Relaxed structures from a DFT study of the gas-phase protolysis SiH2Cl2 + HCOOH → SiHCl2OCHO + H2

They can include metastable forms and fragments. Learned potentials proposed many of the starting structures.

A free molecule (1 C, 2 Cl, 2 H, 2 O and 1 Si atoms, singlet), relaxed in ωB97X-D3(BJ):
8
pbc="F F F"
O 0.382 -1.915 -0.104
C 0.312 -1.138 -1.014
H 0.485 -1.39 -2.078
O 0.005 0.168 -0.87
Si -0.303 0.774 0.658
H -1.349 0.014 1.346
Cl 1.404 0.819 1.741
Cl -0.935 2.668 0.32
